Relaxed structures: Dy on AlP(110)

The contact is strained to fit the semiconductor's face, in one or more orientations, and the learned potential PET-MAD chose the terminations. DFT then relaxed each cell, with the semiconductor's middle held.

A periodic cell with two interfaces (Al40Dy30P47), relaxed in r2SCAN:
117
Lattice="3.8692 5.4719 0 -7.7385 5.4719 0 2.7621 -4.4451 42.1101" pbc="T T T"
Al -1.935 2.736 0
Al 1.935 2.736 0
P -3.869 4.104 0
P 0 4.104 0
Al -1.935 8.208 0
P -3.869 9.576 0
Al 0 0 1.935
P -1.935 1.368 1.935
Al -3.869 5.472 1.935
Al 0 5.472 1.935
P -5.804 6.84 1.935
P -1.935 6.84 1.935
Al -1.935 2.736 3.869
Al 1.935 2.736 3.869
P -3.869 4.104 3.869
P 0 4.104 3.869
Al -1.935 8.208 3.869
P -3.869 9.576 3.869
Al 0.01 0.01 5.795
P -1.937 1.367 5.782
Al -3.885 5.472 5.821
Al 0.004 5.462 5.819
P -1.932 6.827 5.824
P -5.803 6.864 5.828
Al -1.953 2.758 7.693
P 3.913 4.095 7.717
Al 1.953 2.766 7.777
P -3.892 4.114 7.779
P -0.016 4.102 7.769
Al -1.925 8.171 7.779
P -1.954 1.346 9.522
Al 0.032 0.099 9.552
Al 0.024 5.458 9.723
P 1.982 1.467 9.771
Al -3.912 5.426 9.767
P -1.97 6.842 9.801
Al 2.143 2.966 11.738
P -3.867 3.954 11.688
P 3.862 4.629 11.704
Al -2.137 8.435 11.653
P 0.137 4.235 11.775
Dy -1.405 1.875 12.094
Dy -2.013 5.646 12.517
Dy 2.069 0.359 13.168
Dy 3.937 3.101 14.219
Dy -4.097 2.738 14.288
Dy 0.471 4.242 14.725
Al -0.764 0.796 14.809
P -5.668 4.538 15.621
Dy -3.049 5.563 16.175
P -0.433 6.387 16.35
Dy 1.546 1.582 16.743
Dy -1.95 2.103 17.158
Dy 3.275 4.385 17.273
Dy -5.275 3.031 17.876
Dy -0.203 4.738 18.534
P -2.934 4.244 18.718
Dy -3.961 6.676 19.546
Dy 0.428 1.112 19.87
Dy -2.802 2.12 20.539
Dy 2.333 4.024 20.566
Dy -5.791 3.759 21.43
Dy -1.624 5.78 21.716
Dy -0.197 2.84 22.656
Dy 3.283 1.981 23.151
Dy -1.733 -0.137 23.319
Dy -3.328 3.479 24.033
P -1.946 7.965 24.1
Dy 1.409 -0.198 24.465
P 1.332 3.145 24.948
Dy -0.606 5.548 24.931
Al -3.582 5.96 25.906
Dy -0.889 1.894 26.25
P 0.583 -0.31 26.956
Dy -5.547 2.931 27.052
P -3.398 0.958 27.191
Dy 2.127 3.881 27.556
Dy -1.783 5.048 28.167
P 3.786 1.562 28.276
P -0.227 2.76 28.737
Dy 1.248 0.532 29.42
Dy -2.895 1.68 29.705
Al 5.309 2.559 30.009
P -1.247 -0.451 30.426
Al -3.728 4.494 30.534
Al 0.551 3.897 30.647
P -1.22 5.488 30.759
Al 2.926 0.852 32.334
P 0.86 2.241 32.343
Al -1.159 0.971 32.365
P 4.68 2.441 32.377
P -3.034 2.605 32.37
Al -1.085 6.69 32.695
Al 0.807 -1.661 34.303
P -1.157 -0.337 34.337
Al 0.848 3.675 34.323
P 2.758 -0.331 34.384
Al -3.015 3.828 34.388
P -1.04 5.123 34.445
Al -1.123 1.016 36.295
Al 2.77 1.034 36.308
P -3.031 2.412 36.298
P 0.822 2.377 36.3
P 4.696 2.421 36.261
Al -1.096 6.519 36.337
Al 0.828 -1.709 38.241
P -1.107 -0.341 38.241
P 2.762 -0.341 38.241
Al -3.042 3.763 38.241
Al 0.828 3.763 38.241
P -1.107 5.131 38.241
Al -1.107 1.027 40.176
Al 2.762 1.027 40.176
P -3.042 2.395 40.176
P 0.828 2.395 40.176
P 4.697 2.395 40.176
Al -1.107 6.499 40.176
